Relaxed surfaces of SiNi3H (Pm-3m)

Miller indices refer to the conventional cell with roughly a = 3.6 Å. A slab's termination, or an adsorbate's site, needn't be the most stable one. Unless it was free, the lattice is the bulk crystal's, which may come from another functional.

A (111) slab (12 H, 36 Ni and 12 Si atoms), relaxed in r2SCAN with the first 22 atoms held:
60
Lattice="4.9972 0 0 0 8.6554 0 0 0 26.2206" pbc="T T F"
H 0 2.885 11.07
H 2.499 7.213 11.07
Ni 0 1.443 12.09
Si 2.499 1.443 12.09
Ni 1.249 3.606 12.09
Ni 3.748 3.606 12.09
Si 0 5.77 12.09
Ni 2.499 5.77 12.09
Ni 1.249 7.934 12.09
Ni 3.748 7.934 12.09
H 0 0 13.11
H 2.499 4.328 13.11
Ni 1.249 0.721 14.13
Ni 3.748 0.721 14.13
Si 0 2.885 14.13
Ni 2.499 2.885 14.13
Ni 1.249 5.049 14.13
Ni 3.748 5.049 14.13
Ni 0 7.213 14.13
Si 2.499 7.213 14.13
H 2.499 1.443 15.15
H 0 5.77 15.15
H 0 8.649 7.068
Ni 1.201 0.69 8.032
Ni 3.796 0.69 8.032
Si 0 2.926 8.04
Ni 0 7.261 8.033
Ni 2.499 2.944 8.063
Ni 1.298 5.019 8.067
Ni 3.7 5.019 8.067
Si 2.499 7.163 8.058
H 2.499 1.428 8.751
H 0 5.78 8.795
Si 0 0.004 10.018
Si 2.499 4.323 9.995
Ni 2.499 0.005 10.057
Ni 1.252 2.148 10.07
Ni 3.745 2.148 10.07
Ni 0 4.343 10.086
Ni 1.234 6.497 10.074
Ni 3.763 6.497 10.074
Ni 1.264 6.486 16.146
Ni 3.733 6.486 16.146
Ni 2.499 8.641 16.135
Si 0 0.005 16.225
Ni 1.246 2.179 16.151
Ni 3.751 2.179 16.151
Ni 0 4.322 16.163
Si 2.499 4.324 16.203
H 2.499 7.203 17.426
H 0 2.899 17.469
Ni 0 1.384 18.158
Si 2.499 1.402 18.181
Ni 1.297 3.637 18.189
Ni 3.7 3.637 18.189
Ni 2.499 5.722 18.188
Si 0 5.82 18.162
Ni 1.201 7.964 18.154
Ni 3.796 7.964 18.154
H 2.499 4.334 19.153

A (111) slab (6 H, 18 Ni and 6 Si atoms), relaxed in r2SCAN with the first 10 atoms held:
30
Lattice="4.9972 0 0 2.4986 4.3277 0 0 0 25.2005" pbc="T T F"
Si 0 0 11.07
Ni 2.499 0 11.07
Ni 1.249 2.164 11.07
Ni 3.748 2.164 11.07
H 2.499 1.443 12.09
Ni 1.249 0.721 13.11
Ni 3.748 0.721 13.11
Ni 2.499 2.885 13.11
Si 4.997 2.885 13.11
H 0 0 14.13
Ni 1.297 0.749 7.041
Ni 3.7 0.749 7.041
Ni 2.499 2.83 7.041
Si 4.997 2.885 6.993
H 0 0 7.785
Si 2.499 1.443 8.963
Ni 4.997 1.433 9.055
Ni 3.739 3.611 9.055
Ni 6.255 3.611 9.055
H 4.997 2.885 10.047
Ni 4.997 1.453 15.13
Ni 3.757 3.601 15.13
Ni 6.237 3.601 15.13
Si 2.499 1.443 15.173
H 4.997 2.885 16.459
Si 0 0 17.113
Ni 2.499 0.055 17.163
Ni 1.297 2.136 17.163
Ni 3.7 2.136 17.163
H 2.499 1.443 18.13

A (210) slab (14 H, 42 Ni and 14 Si atoms), relaxed in r2SCAN:
70
Lattice="7.0671 0 0 0 7.9012 0 0 0 25.0417" pbc="T T F"
H 6.249 4.502 7.083
H 1.591 7.148 7.079
Ni 5.254 3.133 7.227
Ni 7.065 7.439 7.51
Si 6.925 1.713 7.872
Si 3.548 1.916 7.932
Ni 5.366 5.689 7.938
Ni 1.72 5.766 8.045
H 1.736 4.107 8.18
Ni 2.2 0.206 8.36
Ni 4.963 0.213 8.467
Ni 0.03 3.973 8.469
Ni 3.481 4.083 8.73
Si 3.579 6.39 9.206
Ni 1.708 2.414 9.279
Si 7.016 6.287 9.421
Ni 5.278 2.484 9.526
Ni 7.041 0.722 9.968
H 1.743 0.818 10.097
H 5.253 0.842 10.143
Ni 1.579 4.688 10.218
Ni 5.417 4.766 10.19
Ni 3.492 0.964 10.38
Ni 1.742 7.13 10.826
Si 3.456 3.24 10.927
Si 7.037 3.2 10.92
Ni 5.265 7.145 10.885
Ni 3.5 5.517 11.517
Ni 1.503 1.594 11.726
H 1.748 5.562 11.718
H 5.258 5.551 11.733
Ni 5.498 1.53 11.787
Ni 7.032 5.655 11.926
Si 3.528 0.003 12.522
Ni 5.267 3.931 12.486
Si 7.062 7.898 12.519
Ni 1.734 3.971 12.556
Ni 3.499 2.246 13.116
H 1.725 2.35 13.309
H 5.281 2.339 13.324
Ni 5.037 6.307 13.316
Ni 1.965 6.371 13.255
Ni 7.034 2.384 13.525
Si 3.504 4.702 14.122
Si 6.989 4.662 14.114
Ni 1.731 0.756 14.157
Ni 5.276 0.771 14.216
Ni 7.025 6.937 14.662
Ni 5.113 3.213 14.823
Ni 1.884 3.136 14.852
H 1.719 7.059 14.899
H 5.276 7.083 14.944
Ni 3.508 7.18 15.074
Ni 1.745 5.418 15.515
Si 3.483 1.614 15.621
Si 0.046 1.511 15.836
Ni 5.241 5.488 15.763
Ni 7.015 3.819 16.311
Ni 3.563 3.929 16.573
Ni 1.43 7.689 16.575
Ni 5.734 7.695 16.682
H 5.269 3.794 16.862
Ni 5.253 2.136 16.997
Ni 1.833 2.213 17.104
Si 0.015 5.986 17.11
Si 3.391 6.188 17.17
Ni 3.531 0.462 17.532
Ni 1.721 4.768 17.815
H 5.124 0.753 17.963
H 2.715 3.399 17.959

A (211) slab (16 H, 48 Ni and 16 Si atoms), relaxed in r2SCAN with the first 26 atoms held:
80
Lattice="6.1203 0 0 0 9.9944 0 0 0 25.5205" pbc="T T F"
Ni 2.04 0 11.318
Si 2.04 2.499 11.318
H 5.1 2.499 11.318
Ni 2.04 4.997 11.318
Si 2.04 7.496 11.318
H 5.1 7.496 11.318
Ni 4.08 1.249 12.039
Ni 4.08 3.748 12.039
Ni 4.08 6.246 12.039
Ni 4.08 8.745 12.039
Si 0 0 12.76
H 3.06 0 12.76
Ni 0 2.499 12.76
Si 0 4.997 12.76
H 3.06 4.997 12.76
Ni 0 7.496 12.76
Ni 2.04 1.249 13.482
Ni 2.04 3.748 13.482
Ni 2.04 6.246 13.482
Ni 2.04 8.745 13.482
Ni 4.08 0 14.203
H 1.02 2.499 14.203
Si 4.08 2.499 14.203
Ni 4.08 4.997 14.203
H 1.02 7.496 14.203
Si 4.08 7.496 14.203
H 3.593 7.603 6.736
H 4.961 0.017 7.066
Ni 2.014 7.315 7.22
Si 2.343 5.096 7.254
Ni 4.21 6.282 7.772
Ni 4.177 8.74 7.809
Ni 4.255 1.275 7.911
Ni 4.194 3.832 7.879
H 3.056 2.423 8.173
Ni 0.19 5.118 8.214
Si 0.016 7.56 8.38
Ni 0.041 9.969 8.374
Si 6.108 2.521 8.48
Ni 2.044 1.289 9.15
Ni 1.996 3.689 9.072
Ni 2.062 8.705 9.207
Ni 2.136 6.249 9.304
H 1.074 9.992 9.708
H 1.018 5.009 9.826
Si 4.135 5.048 9.816
Si 4.041 9.973 9.81
Ni 4.003 2.538 9.94
Ni 4.087 7.512 9.912
Ni 6.116 1.263 10.578
Ni 6.109 3.779 10.556
Ni 0.008 6.256 10.565
Ni 6.109 8.779 10.597
Ni 0.012 3.781 14.923
Ni 0.005 6.26 14.943
Ni 6.113 1.259 14.955
Ni 0.011 8.776 14.964
Ni 2.033 2.515 15.609
Ni 2.117 7.535 15.58
H 5.102 0.012 15.694
Si 1.985 0.051 15.705
Si 2.079 4.976 15.71
H 5.046 4.995 15.813
Ni 3.984 1.252 16.217
Ni 4.058 3.708 16.314
Ni 4.077 6.286 16.371
Ni 4.125 8.686 16.449
Si 0.013 7.518 17.04
Si 6.104 2.563 17.14
Ni 6.079 4.972 17.146
Ni 5.93 0.121 17.306
H 3.065 7.42 17.348
Ni 1.866 6.272 17.609
Ni 1.927 8.83 17.641
Ni 1.911 1.285 17.748
Ni 1.944 3.743 17.712
Si 3.777 0.099 18.266
Ni 4.106 2.318 18.3
H 1.16 5.014 18.454
H 2.527 2.606 18.784

A (110) slab (10 H, 30 Ni and 10 Si atoms), relaxed in r2SCAN with the first 16 atoms held:
50
Lattice="4.9972 0 0 0 7.0671 0 0 0 26.473" pbc="T T F"
Ni 0 0 11.987
Si 2.499 0 11.987
H 0 1.767 11.987
Ni 0 3.534 11.987
Si 2.499 3.534 11.987
H 0 5.3 11.987
Ni 1.249 1.767 13.236
Ni 3.748 1.767 13.236
Ni 1.249 5.3 13.236
Ni 3.748 5.3 13.236
Si 0 0 14.486
Ni 2.499 0 14.486
H 2.499 1.767 14.486
Si 0 3.534 14.486
Ni 2.499 3.534 14.486
H 2.499 5.3 14.486
H 0 5.409 7.047
Ni 0 0.01 7.152
Si 2.499 0.074 7.244
Ni 1.206 1.737 8.3
Ni 3.791 1.737 8.3
Ni 1.215 5.332 8.254
Ni 3.783 5.332 8.254
Si 0 3.532 9.304
H 2.499 1.855 9.388
H 2.499 5.215 9.356
Si 0 0.021 9.462
Ni 2.499 3.538 9.518
Ni 2.499 7.06 9.617
Ni 1.243 5.287 10.749
Ni 3.754 5.287 10.749
Ni 1.254 1.778 10.768
Ni 3.743 1.778 10.768
Ni 1.255 1.754 15.724
Ni 3.742 1.754 15.724
Ni 1.244 5.311 15.705
Ni 3.753 5.311 15.705
Ni 0 3.526 16.856
Ni 0 0.004 16.955
Si 2.499 3.554 17.011
H 0 1.681 17.117
H 0 5.388 17.085
Si 2.499 7.065 17.169
Ni 1.284 1.798 18.219
Ni 3.713 1.798 18.219
Ni 1.293 5.271 18.173
Ni 3.705 5.271 18.173
Si 0 3.607 19.229
Ni 2.499 3.543 19.321
H 2.499 1.876 19.426
